Relaxed structures from a DFT study of an adlayer of N(CH3)2 on Si-terminated NbSi2(10-12)

They can include metastable forms and reference structures, such as a clean host or a free molecule. Learned potentials proposed many of the starting structures, and made any amorphous part.

A slab (C22H66N11Nb27Si60), relaxed in rev-vdW-DF2 with the first 45 atoms held:
186
Lattice="14.3393 0 0 -4.658 10.7008 0 0 0 25" pbc="T T F"
Si 10.837 1.617 6
Si 6.56 2.243 6.037
Si -0.275 5.184 6
Si 9.787 5.81 6.037
Si 2.952 8.751 6
Si -1.325 9.377 6.037
Si 13.782 0.504 6.487
Si 2.67 4.071 6.487
Si 5.897 7.638 6.487
Nb 8.364 0.541 6.881
Si 4.105 1.081 6.863
Nb 11.592 4.108 6.881
Si 7.332 4.648 6.863
Nb 0.479 7.674 6.881
Si 10.559 8.215 6.863
Nb 0.284 2.986 7.313
Nb 3.511 6.553 7.313
Nb 6.738 10.12 7.313
Nb 1.702 0.082 7.744
Nb 4.929 3.648 7.744
Nb 8.156 7.215 7.744
Si 9.119 3.031 7.763
Si -1.993 6.598 7.763
Si 1.234 10.165 7.763
Si 12.238 1.901 8.138
Si 1.126 5.468 8.138
Si 4.353 9.035 8.138
Si 6.803 2.023 8.588
Si 2.526 2.649 8.626
Si 10.03 5.59 8.588
Si 5.753 6.216 8.626
Si -1.082 9.157 8.588
Si 8.981 9.783 8.626
Si 9.748 0.911 9.076
Si -1.364 4.478 9.076
Si 1.863 8.045 9.076
Nb 4.331 0.947 9.47
Si 0.071 1.487 9.451
Nb 7.558 4.514 9.47
Si 3.298 5.054 9.451
Nb 10.785 8.081 9.47
Si 6.525 8.621 9.451
Nb 10.589 3.393 9.901
Nb -0.523 6.96 9.901
Nb 2.704 10.526 9.901
Nb 11.996 0.512 10.326
Si 5.183 3.453 10.344
Si 8.295 6.974 10.335
Si -2.815 10.622 10.313
Nb 0.91 4.06 10.396
Nb 4.119 7.619 10.398
Si 8.21 2.285 10.737
Si 11.437 5.806 10.734
Si 0.272 9.462 10.703
Si 3.01 2.502 10.9
Si 4.955 10.226 11.136
Si 12.831 3.079 11.25
Si 1.725 6.591 11.204
Si 9.135 9.571 11.208
Si 5.982 5.986 11.341
Si 5.748 1.306 11.604
Si -2.138 8.565 11.675
Si 8.976 4.84 11.879
Nb 3.542 4.902 12.022
Nb 6.761 8.55 12.003
Si 2.33 9.069 11.982
Nb 0.236 1.392 12.089
Si 10.355 1.877 12.065
Si -0.649 5.469 12.078
Nb 9.864 7.366 12.318
Nb 3.333 0.339 12.409
Nb 6.571 3.697 12.516
Nb 0.062 8.013 12.837
Nb 7.966 0.763 12.853
Si 2.228 2.803 12.928
Si 12.141 0.394 12.968
Nb 11.25 4.258 12.985
Si 4.349 8.392 12.962
Si -3.666 9.874 13.03
Si 7.622 6.398 13.267
Si -2.243 6.65 13.401
Si 1.982 6.438 13.779
Si 4.388 2.599 13.924
Si 9.116 2.949 13.944
H 5.661 4.806 13.965
Si 5.474 10.277 14.041
Si 5.531 0.365 14.073
H 1.015 4.247 14.085
N -0.021 2.384 14.386
H -0.714 4.368 14.363
N 3.473 7.525 14.425
N 10.136 8.87 14.432
H 8.034 8.7 14.498
Si 12.488 2.152 14.618
H -0.651 7.425 14.63
H 6.94 3.642 14.653
C 0.183 3.811 14.659
H 4.136 5.553 14.658
C 6.431 4.637 14.787
N 7.295 5.753 14.909
H 5.408 6.787 14.873
H 9.734 6.848 14.852
H 0.774 8.608 14.86
H 2.474 9.306 14.912
N 11.622 5.885 15.002
H 1.86 1.665 15.102
C 4.363 6.544 15.072
H -2.196 8.741 15.065
C 8.854 9.14 15.072
H 8.652 10.216 15.15
H 9.635 5.151 15.248
H 0.506 0.545 15.257
C 0.788 1.594 15.333
H 2.478 4.369 15.26
C 0.301 7.669 15.254
H 3.147 0.036 15.395
C 10.222 6.051 15.419
C 3.092 8.552 15.407
N 1.133 6.527 15.451
C -3.195 8.859 15.496
H 6.544 8.031 15.629
N 4.039 3.02 15.661
N 8.995 2.985 15.737
H 0.377 3.976 15.723
H 5.779 4.496 15.656
N 5.177 0 15.819
H 7.145 2.029 15.789
H 3.98 9.062 15.757
N 5.775 9.95 15.782
H -0.856 5.629 15.987
C 2.985 3.89 16.098
H 8.87 8.726 16.09
H -3.226 9.801 16.064
H 9.38 0.966 16.234
H 10.901 3.733 16.151
C -1.882 5.924 16.205
H 4.186 6.511 16.155
H -0.171 8.009 16.185
H -3.399 8.06 16.216
C 7.55 6.069 16.304
H 2.574 8.099 16.25
C -0.848 10.594 16.256
N 12.556 1.808 16.425
H 0.645 1.929 16.369
H 8.124 6.987 16.423
C 6.172 8.711 16.391
C 7.827 2.559 16.468
H 10.182 6.3 16.491
H -1.864 6.94 16.637
H 2.456 10.618 16.624
C 9.758 0.085 16.749
H 5.554 1.99 16.697
H 2.243 3.345 16.718
C 10.005 3.406 16.682
H -1.057 9.605 16.71
H 7.648 10.452 16.727
H -1.321 3.837 16.754
H 3.402 4.676 16.751
H 8.102 5.261 16.802
C 4.781 2.724 16.868
H 7.31 3.412 16.936
C 1.37 6.205 16.859
H 6.593 6.186 16.851
H 5.323 8.23 16.92
C 1.419 10.458 16.923
H 3.552 0.64 17.027
H 12.029 5.283 16.982
H 1.152 5.154 17.1
C 12.756 0.608 17.208
H 2.395 6.412 17.217
H 6.954 8.845 17.165
H 4.265 10.243 17.241
H 8.089 1.875 17.296
H 10.282 2.567 17.34
C 12.949 2.901 17.292
H 5.235 3.644 17.298
H 9.64 4.224 17.335
H 1.317 9.422 17.311
H 13.834 0.397 17.394
H 0.697 6.817 17.483
H 10.431 0.398 17.56
H 4.1 2.35 17.658
H 5.861 0.421 17.785
H -0.4 2.715 17.764
H 12.232 3.032 18.131
H 12.297 0.733 18.209

A slab (C22H66N11Nb27Si60), relaxed in rev-vdW-DF2 with the first 45 atoms held:
186
Lattice="14.3393 0 0 -4.658 10.7008 0 0 0 25" pbc="T T F"
Si 10.837 1.617 6
Si 6.56 2.243 6.037
Si -0.275 5.184 6
Si 9.787 5.81 6.037
Si 2.952 8.751 6
Si -1.325 9.377 6.037
Si 13.782 0.504 6.487
Si 2.67 4.071 6.487
Si 5.897 7.638 6.487
Nb 8.364 0.541 6.881
Si 4.105 1.081 6.863
Nb 11.592 4.108 6.881
Si 7.332 4.648 6.863
Nb 0.479 7.674 6.881
Si 10.559 8.215 6.863
Nb 0.284 2.986 7.313
Nb 3.511 6.553 7.313
Nb 6.738 10.12 7.313
Nb 1.702 0.082 7.744
Nb 4.929 3.648 7.744
Nb 8.156 7.215 7.744
Si 9.119 3.031 7.763
Si -1.993 6.598 7.763
Si 1.234 10.165 7.763
Si 12.238 1.901 8.138
Si 1.126 5.468 8.138
Si 4.353 9.035 8.138
Si 6.803 2.023 8.588
Si 2.526 2.649 8.626
Si 10.03 5.59 8.588
Si 5.753 6.216 8.626
Si -1.082 9.157 8.588
Si 8.981 9.783 8.626
Si 9.748 0.911 9.076
Si -1.364 4.478 9.076
Si 1.863 8.045 9.076
Nb 4.331 0.947 9.47
Si 0.071 1.487 9.451
Nb 7.558 4.514 9.47
Si 3.298 5.054 9.451
Nb 10.785 8.081 9.47
Si 6.525 8.621 9.451
Nb 10.589 3.393 9.901
Nb -0.523 6.96 9.901
Nb 2.704 10.526 9.901
Si 5.069 3.445 10.296
Si 8.329 7.019 10.336
Nb 4.131 7.629 10.342
Si -2.789 10.563 10.331
Nb 12.005 0.504 10.357
Nb 0.888 4.115 10.39
Si 8.171 2.287 10.665
Si 11.4 5.857 10.685
Si 0.348 9.392 10.768
Si 1.772 6.724 11.117
Si 9.22 9.544 11.127
Si 2.647 2.431 11.236
Si 12.851 3.069 11.204
Si 4.958 10.17 11.18
Si 5.956 6.038 11.324
Si 5.789 1.273 11.655
Si 8.957 4.936 11.694
Si -2.16 8.452 11.748
Nb 0.264 1.288 11.934
Si 10.225 1.913 12.011
Nb 3.553 4.975 12.028
Si -0.867 5.444 12.014
Nb 6.791 8.481 12.067
Nb 6.594 3.771 12.332
Si 2.573 9.091 12.263
Nb 3.414 0.187 12.419
Nb 9.854 7.324 12.416
Nb 7.998 0.896 12.847
Nb 11.14 4.287 12.83
Nb 0.112 7.921 12.936
Si 4.264 2.594 13.049
Si 4.377 7.583 12.97
Si 1.228 5.276 13.059
H 8.164 9.759 13.103
Si 12.202 1.321 13.168
Si -3.602 9.849 13.204
H -0.166 2.645 13.417
Si 7.577 6.25 13.373
Si 8.833 3.206 13.631
Si 5.575 10.464 13.732
H 1.638 2.371 13.763
Si -2.214 6.471 13.762
Si 1.001 10.423 13.801
C 0.695 2.829 14.135
C 8.253 9.286 14.109
H 5.309 5.577 14.241
Si 2.306 7.166 14.227
N 4.065 3.85 14.339
H 6.256 3.993 14.274
H 7.489 8.501 14.276
N 9.603 8.793 14.26
N 0.787 4.226 14.377
N -2.258 10.21 14.447
C 5.315 4.546 14.598
H -0.495 8.946 14.64
H 8.033 10.115 14.798
Si 11.916 2.993 14.856
N 8.406 2.222 15.13
H 0.413 2.325 15.057
H 6.305 2.309 15.051
H -2.112 8.221 15.077
C -1.526 9.125 15.071
H 0.724 0.526 15.156
N 7.521 6.275 15.203
H 9.972 5.929 15.271
H 3.624 8.989 15.271
H 4.155 1.55 15.42
C 1.753 0.342 15.472
H 2.509 3.005 15.503
H 4.708 6.872 15.488
H 6.283 7.991 15.478
N 5.419 10.074 15.482
H 2.24 1.305 15.618
C 3.279 3.77 15.575
H 8.468 4.437 15.635
C 0.288 4.673 15.636
N -2.353 6.346 15.56
N 0.783 10.63 15.602
H 3.385 10.688 15.623
H -0.799 4.536 15.724
H 5.523 4.551 15.678
H 0.479 5.74 15.708
C 9.804 8.563 15.698
C 7.111 2.251 15.784
H 2.799 4.726 15.795
C 4.034 9.835 15.842
H 13.451 0.822 15.892
H 10.321 1.731 15.858
C 10.752 5.783 16.027
N 2.692 6.864 15.958
C 6.903 7.285 16.04
H 9.269 7.665 15.991
H -3.492 8.43 15.964
C 7.929 5.248 16.131
H -1.272 9.371 16.109
C 4.614 0.938 16.199
C 9.361 2.097 16.217
H 10.786 4.692 16.181
H 1.814 8.924 16.224
H 6.991 1.31 16.326
H -0.646 7.298 16.282
H 9.408 9.412 16.28
H 3.951 3.498 16.409
C 4.067 6.78 16.362
H 7.321 10.062 16.411
H -2.942 10.528 16.444
N 12.444 2.552 16.488
H 7.034 3.061 16.525
H 0.78 4.16 16.489
H 7.646 7.85 16.624
C 1.218 9.736 16.634
H 9.492 3.063 16.744
H 7.054 4.846 16.675
C -1.534 6.786 16.661
C 6.263 10.134 16.658
H 3.819 0.48 16.82
C 13.369 1.474 16.765
H 6.275 6.791 16.799
H 5.171 1.599 16.896
H 8.573 5.668 16.925
H 4.286 5.825 16.879
H 3.952 9.602 16.915
H 9.002 1.375 16.967
H 0.037 1.86 17.027
H 10.46 6.256 16.983
H 0.858 7.041 17.04
H 4.323 7.588 17.071
H 10.782 0.359 17.25
C 1.908 6.809 17.184
H 0.35 9.298 17.18
H -1.199 5.953 17.305
H -2.085 7.495 17.317
H 6.035 9.294 17.34
H 1.816 10.259 17.414
H 13.025 0.871 17.626
C 12.221 3.272 17.736
H 11.473 4.061 17.651
H 1.987 5.809 17.654
H 2.31 7.54 17.913
H -1.177 3.729 18.103
H 11.879 2.562 18.512

A slab (C22H66N11Nb27Si60), relaxed in rev-vdW-DF2 with the first 45 atoms held:
186
Lattice="14.3393 0 0 -4.658 10.7008 0 0 0 25" pbc="T T F"
Si 10.837 1.617 6
Si 6.56 2.243 6.037
Si -0.275 5.184 6
Si 9.787 5.81 6.037
Si 2.952 8.751 6
Si -1.325 9.377 6.037
Si 13.782 0.504 6.487
Si 2.67 4.071 6.487
Si 5.897 7.638 6.487
Nb 8.364 0.541 6.881
Si 4.105 1.081 6.863
Nb 11.592 4.108 6.881
Si 7.332 4.648 6.863
Nb 0.479 7.674 6.881
Si 10.559 8.215 6.863
Nb 0.284 2.986 7.313
Nb 3.511 6.553 7.313
Nb 6.738 10.12 7.313
Nb 1.702 0.082 7.744
Nb 4.929 3.648 7.744
Nb 8.156 7.215 7.744
Si 9.119 3.031 7.763
Si -1.993 6.598 7.763
Si 1.234 10.165 7.763
Si 12.238 1.901 8.138
Si 1.126 5.468 8.138
Si 4.353 9.035 8.138
Si 6.803 2.023 8.588
Si 2.526 2.649 8.626
Si 10.03 5.59 8.588
Si 5.753 6.216 8.626
Si -1.082 9.157 8.588
Si 8.981 9.783 8.626
Si 9.748 0.911 9.076
Si -1.364 4.478 9.076
Si 1.863 8.045 9.076
Nb 4.331 0.947 9.47
Si 0.071 1.487 9.451
Nb 7.558 4.514 9.47
Si 3.298 5.054 9.451
Nb 10.785 8.081 9.47
Si 6.525 8.621 9.451
Nb 10.589 3.393 9.901
Nb -0.523 6.96 9.901
Nb 2.704 10.526 9.901
Nb 12.011 0.488 10.27
Si 5.059 3.442 10.303
Si 8.327 7.05 10.33
Nb 4.134 7.62 10.313
Nb 0.898 4.088 10.382
Si -2.778 10.59 10.37
Si 8.187 2.276 10.63
Si 11.41 5.866 10.688
Si 0.334 9.413 10.76
Si 1.755 6.703 11.133
Si 4.942 10.144 11.1
Si 12.884 3.046 11.232
Si 2.664 2.422 11.306
Si 5.963 6.006 11.28
Si 9.197 9.552 11.252
Si 8.95 5.01 11.697
Si 5.726 1.316 11.757
Si -2.17 8.513 11.774
Nb 3.577 4.997 11.928
Nb 0.253 1.261 12.046
Si 10.365 1.839 11.977
Si -0.76 5.417 12.014
Nb 6.732 8.498 12.016
Si 2.572 9.076 12.195
Nb 6.588 3.741 12.312
Nb 9.845 7.353 12.421
Nb 3.429 0.186 12.509
Si 12.059 0.351 12.807
Nb 8.057 0.862 12.756
Nb 11.189 4.345 12.817
Si 4.358 7.573 12.923
Nb 0.157 7.931 12.902
Si 1.339 5.173 13.139
Si 4.147 2.756 13.304
Si 8.949 3.172 13.314
Si 7.473 6.291 13.366
Si -3.569 9.794 13.415
Si -2.102 6.553 13.615
Si 5.28 10.091 13.739
H 0.172 2.34 13.797
Si 1.155 10.415 13.753
H 2.003 2.491 13.899
Si 12.368 2.341 14.004
H 5.316 5.014 14.22
H 7.535 8.616 14.181
Si 2.33 7.066 14.261
C 1.068 2.809 14.383
H 8.239 10.24 14.418
N 0.923 4.19 14.531
H -1.152 8.122 14.452
N 9.648 8.687 14.467
H 6.757 3.699 14.555
N -2.169 10.01 14.649
H 10.021 5.556 14.668
C 8.319 9.188 14.712
H 6.241 1.979 14.781
N 8.342 2.299 14.775
H 11.189 4.112 14.843
N 4.125 3.433 14.974
C 6.971 2.729 15.065
C 4.704 4.746 15.094
H 3.924 5.521 15.143
C -1.238 9.012 15.146
C 10.874 5.151 15.242
N 7.468 6.199 15.19
N -2.359 6.05 15.343
H -0.241 0.614 15.353
H 0.967 2.333 15.354
H 3.372 8.943 15.356
H -0.261 9.422 15.389
N 5.911 0.021 15.538
H 10.249 1.98 15.524
H 8.527 4.421 15.504
H 6.384 7.958 15.538
N 5.312 9.719 15.491
H 4.008 0.828 15.587
H 4.605 7.718 15.582
H 1.804 1.017 15.684
H -0.841 4.218 15.67
C 0.179 4.611 15.683
H 0.117 5.694 15.682
C 10.07 8.095 15.739
H 7.987 0.026 15.817
N 12.621 2.009 15.772
H -3.204 7.957 15.757
H 8.082 9.163 15.776
C 9.245 2.167 15.913
H 9.583 7.125 15.873
H 0.337 7.7 15.916
C 4.324 8.743 15.859
C -2.689 10.666 15.868
H 5.324 4.811 16.009
H 6.82 2.958 16.13
C 8.012 5.196 16.062
N 2.252 6.902 16.067
C 6.812 7.122 16.076
H -1.619 8.541 16.062
C 13.617 1.071 16.217
C 3.369 3.221 16.194
H 10.478 4.88 16.225
H -3.619 10.209 16.2
H 11.338 0.366 16.285
C 4.839 0.645 16.264
H 2.913 2.237 16.255
H 2.581 3.981 16.289
C 7.067 0.087 16.393
H 9.263 3.081 16.531
H 8.987 1.347 16.579
H 0.675 4.285 16.623
H 9.772 8.725 16.596
C 6.051 10.239 16.615
H 5.17 1.614 16.674
H 7.222 4.747 16.696
C -2.033 6.291 16.739
H 6.027 6.61 16.666
C 1.092 7.517 16.678
H -1.993 10.571 16.707
H 0.047 1.584 16.831
H 11.397 3.446 16.77
H 8.725 5.652 16.782
H 7.53 7.511 16.831
H 13.199 0.278 16.866
H 7.063 1.045 16.944
H 4.074 6.127 16.913
H -1.231 7.012 16.872
H 4.155 8.767 16.945
C 12.143 2.686 16.97
H 4.518 0.033 17.134
H 4.033 3.332 17.078
H 6.685 9.474 17.108
H -1.701 5.363 17.236
C 3.071 6.445 17.186
H 1.33 8.478 17.172
H 2.396 10.004 17.174
H 11.425 6.658 17.303
H 5.367 10.611 17.404
H -1.354 3.155 17.515
H 0.674 6.848 17.453
H 11.69 1.949 17.664
H 2.569 5.602 17.702
H 3.173 7.252 17.938

A slab (C24H72N12Nb27Si60), relaxed in rev-vdW-DF2 with the first 45 atoms held:
195
Lattice="14.3393 0 0 -4.658 10.7008 0 0 0 25" pbc="T T F"
Si 10.837 1.617 6
Si 6.56 2.243 6.037
Si -0.275 5.184 6
Si 9.787 5.81 6.037
Si 2.952 8.751 6
Si -1.325 9.377 6.037
Si 13.782 0.504 6.487
Si 2.67 4.071 6.487
Si 5.897 7.638 6.487
Nb 8.364 0.541 6.881
Si 4.105 1.081 6.863
Nb 11.592 4.108 6.881
Si 7.332 4.648 6.863
Nb 0.479 7.674 6.881
Si 10.559 8.215 6.863
Nb 0.284 2.986 7.313
Nb 3.511 6.553 7.313
Nb 6.738 10.12 7.313
Nb 1.702 0.082 7.744
Nb 4.929 3.648 7.744
Nb 8.156 7.215 7.744
Si 9.119 3.031 7.763
Si -1.993 6.598 7.763
Si 1.234 10.165 7.763
Si 12.238 1.901 8.138
Si 1.126 5.468 8.138
Si 4.353 9.035 8.138
Si 6.803 2.023 8.588
Si 2.526 2.649 8.626
Si 10.03 5.59 8.588
Si 5.753 6.216 8.626
Si -1.082 9.157 8.588
Si 8.981 9.783 8.626
Si 9.748 0.911 9.076
Si -1.364 4.478 9.076
Si 1.863 8.045 9.076
Nb 4.331 0.947 9.47
Si 0.071 1.487 9.451
Nb 7.558 4.514 9.47
Si 3.298 5.054 9.451
Nb 10.785 8.081 9.47
Si 6.525 8.621 9.451
Nb 10.589 3.393 9.901
Nb -0.523 6.96 9.901
Nb 2.704 10.526 9.901
Si 5.043 3.47 10.325
Si 8.275 7.054 10.325
Si -2.826 10.606 10.326
Nb 11.997 0.472 10.37
Nb 0.885 4.037 10.353
Nb 4.11 7.61 10.353
Si 8.238 2.289 10.721
Si 11.465 5.879 10.702
Si 0.353 9.44 10.71
Si 2.834 2.464 11.167
Si 12.862 3.022 11.166
Si 6.061 6.048 11.184
Si 1.752 6.599 11.17
Si 9.288 9.617 11.183
Si 4.969 10.173 11.215
Si 5.778 1.409 11.548
Si 8.972 5.031 11.566
Si -2.149 8.567 11.581
Nb 0.323 1.329 12.1
Nb 3.5 4.895 12.072
Nb 6.761 8.466 12.101
Si 10.49 1.811 12.176
Si -0.636 5.381 12.173
Si 2.623 8.923 12.204
Nb 3.363 0.276 12.348
Nb 6.595 3.844 12.321
Nb 9.815 7.422 12.349
Nb 11.162 4.408 12.934
Si 12.332 0.213 13.036
Si 1.131 3.77 12.998
Si 4.487 7.23 13.005
Nb 0.028 7.984 12.97
Nb 7.914 0.869 13.055
Si 8.837 3.261 13.167
Si -2.266 6.789 13.229
Si 0.978 10.36 13.23
H 5.305 1.988 13.801
Si 12.869 2.547 13.753
Si 1.668 6.066 13.77
Si 4.806 9.53 13.797
Si 2.854 2.297 14.023
N 4.064 3.683 14.016
Si 9.407 9.456 14.02
N 0.975 0.104 14.119
H 8.778 5.543 14.124
Si 6.305 5.79 14.097
N 7.461 7.217 14.1
H -2.42 9.103 14.057
H 6.248 3.615 14.191
H 3.186 0.013 14.272
C 5.301 2.972 14.265
H 9.684 7.191 14.251
C 8.728 6.583 14.448
C -2.437 10.12 14.449
H -0.877 4.91 14.844
H 2.309 8.411 14.836
H 9.927 1.08 14.854
N 10.703 4.453 15.014
N -0.368 8.151 15.047
H 4.028 5.503 15.073
H 7.133 9.058 15.107
N 7.426 1.14 15.169
H 0.721 1.933 15.16
H 9.44 2.794 15.152
C 3.729 4.461 15.202
C 6.961 7.992 15.238
H 13.754 0.778 15.315
C 0.501 0.876 15.271
H 5.413 2.829 15.336
H 2.65 4.423 15.329
H -1.473 6.411 15.34
H 3.739 7.522 15.345
H 5.884 7.83 15.285
H 7.567 3.23 15.377
H 0.562 4.113 15.427
N -1.229 2.974 15.5
N 1.886 6.497 15.539
H 8.863 6.617 15.53
H 0.478 10.008 15.457
H -2.311 10.074 15.535
H 11.366 0.429 15.591
C -0.531 4.209 15.609
H 11.066 6.4 15.616
C 2.664 7.69 15.588
N 5 9.87 15.572
C 10.26 0.455 15.684
H 4.722 0.966 15.719
H 11.083 2.51 15.651
C 10.292 3.249 15.672
H -3.167 8.082 15.716
H 2.532 9.845 15.79
N 2.903 1.994 15.854
N 6.358 5.437 15.949
C -0.931 7.151 15.916
N 9.373 9.12 15.851
C 7.464 2.334 15.978
H 8.357 4.707 16.044
C 0.053 9.155 15.98
H 4.202 4.048 16.099
C 10.927 5.422 16.05
C 7.196 0.14 16.192
H 0.93 0.501 16.206
H 7.404 7.652 16.178
C 4.063 1.406 16.465
H -0.148 6.637 16.482
C 10.508 8.498 16.47
H 10.004 0.936 16.648
H 6.564 2.43 16.614
H -0.671 4.645 16.611
H 4.567 6.374 16.612
H 2.617 8.133 16.594
H -0.796 9.485 16.607
H 7.72 10.204 16.623
H 6.259 0.337 16.741
H 8.293 2.283 16.707
H 1.247 3.05 16.667
H 10.001 3.411 16.726
C 7.57 5.103 16.68
H 11.809 5.181 16.675
H -1.605 7.595 16.667
H 0.801 8.77 16.697
H 12.329 1.465 16.774
C 12.956 2.355 16.806
H 10.08 5.464 16.758
H 1.243 5.022 16.938
C 1.905 5.88 16.859
H 4.562 8.264 16.902
C 5.083 9.214 16.866
C 8.613 9.676 16.946
H 7.976 0.209 16.967
H 4.646 2.158 17.048
C 2.156 2.539 16.967
C 5.48 5.928 16.995
H -3.236 9.222 17.079
H 3.772 0.632 17.206
H 2.901 5.55 17.198
H 7.978 5.992 17.218
H 10.2 7.699 17.178
H 6.115 9.038 17.206
H -0.429 2.063 17.278
H 12.462 3.07 17.494
H 7.35 4.359 17.472
H 9.226 10.38 17.55
H 2.773 3.252 17.554
H 1.559 6.629 17.6
H 5.99 6.691 17.619
H 8.293 8.873 17.646
H 4.623 9.867 17.632
H 1.868 1.729 17.673
H 5.194 5.106 17.688

A slab (C24H72N12Nb27Si60), relaxed in rev-vdW-DF2 with the first 45 atoms held:
195
Lattice="14.3393 0 0 -4.658 10.7008 0 0 0 25" pbc="T T F"
Si 10.837 1.617 6
Si 6.56 2.243 6.037
Si -0.275 5.184 6
Si 9.787 5.81 6.037
Si 2.952 8.751 6
Si -1.325 9.377 6.037
Si 13.782 0.504 6.487
Si 2.67 4.071 6.487
Si 5.897 7.638 6.487
Nb 8.364 0.541 6.881
Si 4.105 1.081 6.863
Nb 11.592 4.108 6.881
Si 7.332 4.648 6.863
Nb 0.479 7.674 6.881
Si 10.559 8.215 6.863
Nb 0.284 2.986 7.313
Nb 3.511 6.553 7.313
Nb 6.738 10.12 7.313
Nb 1.702 0.082 7.744
Nb 4.929 3.648 7.744
Nb 8.156 7.215 7.744
Si 9.119 3.031 7.763
Si -1.993 6.598 7.763
Si 1.234 10.165 7.763
Si 12.238 1.901 8.138
Si 1.126 5.468 8.138
Si 4.353 9.035 8.138
Si 6.803 2.023 8.588
Si 2.526 2.649 8.626
Si 10.03 5.59 8.588
Si 5.753 6.216 8.626
Si -1.082 9.157 8.588
Si 8.981 9.783 8.626
Si 9.748 0.911 9.076
Si -1.364 4.478 9.076
Si 1.863 8.045 9.076
Nb 4.331 0.947 9.47
Si 0.071 1.487 9.451
Nb 7.558 4.514 9.47
Si 3.298 5.054 9.451
Nb 10.785 8.081 9.47
Si 6.525 8.621 9.451
Nb 10.589 3.393 9.901
Nb -0.523 6.96 9.901
Nb 2.704 10.526 9.901
Si 5.043 3.47 10.325
Si 8.275 7.055 10.325
Si -2.826 10.606 10.326
Nb 11.997 0.473 10.37
Nb 0.885 4.038 10.353
Nb 4.11 7.61 10.353
Si 8.238 2.289 10.721
Si 11.465 5.879 10.702
Si 0.353 9.44 10.71
Si 2.834 2.464 11.167
Si 12.862 3.022 11.166
Si 6.061 6.048 11.184
Si 1.752 6.6 11.171
Si 9.288 9.617 11.182
Si 4.969 10.173 11.214
Si 5.778 1.41 11.548
Si 8.972 5.031 11.566
Si -2.149 8.567 11.581
Nb 0.322 1.329 12.1
Nb 3.5 4.895 12.072
Nb 6.76 8.467 12.101
Si 10.49 1.812 12.175
Si -0.636 5.382 12.173
Si 2.623 8.924 12.203
Nb 3.363 0.277 12.348
Nb 6.595 3.845 12.321
Nb 9.815 7.422 12.349
Nb 11.162 4.408 12.934
Si 12.331 0.214 13.036
Si 1.132 3.771 12.998
Si 4.486 7.232 13.006
Nb 0.028 7.985 12.971
Nb 7.914 0.87 13.054
Si 8.837 3.262 13.168
Si -2.266 6.79 13.23
Si 0.977 10.362 13.229
H 5.306 1.989 13.803
Si 12.867 2.546 13.754
Si 1.667 6.066 13.77
Si 4.808 9.534 13.797
Si 2.855 2.298 14.023
N 4.065 3.684 14.015
Si 9.406 9.457 14.019
N 0.973 0.106 14.119
H 8.775 5.544 14.123
Si 6.303 5.792 14.096
N 7.46 7.219 14.1
H -2.421 9.104 14.056
H 6.249 3.617 14.191
H 3.185 0.015 14.272
C 5.302 2.973 14.266
H 9.682 7.193 14.25
C 8.726 6.584 14.447
C -2.438 10.121 14.448
H -0.883 4.91 14.84
H 2.305 8.411 14.836
H 9.926 1.085 14.855
N 10.701 4.457 15.014
N -0.368 8.155 15.049
H 4.026 5.504 15.072
H 7.133 9.06 15.107
N 7.426 1.142 15.168
H 0.721 1.935 15.158
H 9.441 2.796 15.154
C 3.728 4.463 15.202
C 6.959 7.994 15.238
H 13.753 0.78 15.314
C 0.5 0.878 15.27
H 5.415 2.833 15.337
H 2.649 4.424 15.327
H -1.466 6.411 15.344
H 3.736 7.526 15.346
H 5.883 7.832 15.285
H 7.567 3.231 15.379
H 0.558 4.118 15.425
N -1.231 2.975 15.5
N 1.885 6.497 15.539
H 8.861 6.619 15.53
H 0.47 10.016 15.454
H -2.313 10.077 15.534
H 11.366 0.435 15.592
C -0.535 4.212 15.607
H 11.069 6.405 15.611
C 2.661 7.692 15.588
N 5.002 9.874 15.572
C 10.261 0.46 15.685
H 4.726 0.974 15.725
H 11.082 2.518 15.662
C 10.29 3.256 15.676
H -3.167 8.086 15.718
H 2.53 9.846 15.784
N 2.903 1.996 15.854
N 6.355 5.439 15.948
C -0.928 7.155 15.919
N 9.371 9.121 15.851
C 7.464 2.334 15.979
H 8.354 4.71 16.043
C 10.926 5.428 16.048
C 0.048 9.162 15.979
H 4.201 4.051 16.099
C 7.195 0.14 16.189
H 0.929 0.503 16.205
H 7.403 7.653 16.177
C 4.064 1.413 16.469
H -0.146 6.648 16.491
C 10.508 8.502 16.471
H 10.004 0.94 16.649
H 6.563 2.429 16.615
H -0.676 4.65 16.608
H 4.564 6.378 16.61
H 2.612 8.135 16.594
H -0.802 9.491 16.605
H 7.718 10.206 16.622
H 6.258 0.336 16.739
H 8.293 2.282 16.708
H 1.245 3.053 16.662
H 9.994 3.422 16.728
C 7.567 5.106 16.679
H 11.806 5.187 16.675
H -1.608 7.599 16.667
H 0.798 8.782 16.697
H 12.329 1.467 16.777
C 12.957 2.358 16.807
H 10.078 5.475 16.754
H 1.239 5.024 16.939
C 1.904 5.88 16.859
H 4.557 8.271 16.902
C 5.084 9.218 16.866
C 8.611 9.679 16.946
H 7.975 0.206 16.964
C 2.153 2.541 16.965
C 5.477 5.932 16.994
H 4.643 2.169 17.051
H -3.238 9.227 17.08
H 3.775 0.639 17.21
H 2.899 5.546 17.197
H 7.974 5.995 17.218
H 10.2 7.702 17.18
H 6.115 9.037 17.205
H -0.428 2.066 17.278
H 12.464 3.074 17.495
H 7.347 4.361 17.471
H 9.223 10.383 17.549
H 2.768 3.255 17.553
H 1.563 6.63 17.601
H 5.987 6.695 17.617
H 8.291 8.876 17.645
H 4.627 9.873 17.633
H 1.863 1.732 17.671
H 5.19 5.111 17.687
